Relaxed crystal structures

ZnPo (F-43m), relaxed in r2SCAN:
{"group": "F-43m", "cell": {"a": 6.325}, "sites": [["Zn", "4a", 0, 0, 0], ["Po", "4c", 0.25, 0.25, 0.25]]}

CdPo (F-43m), relaxed in r2SCAN:
{"group": "F-43m", "cell": {"a": 6.752}, "sites": [["Cd", "4a", 0, 0, 0], ["Po", "4c", 0.25, 0.25, 0.25]]}
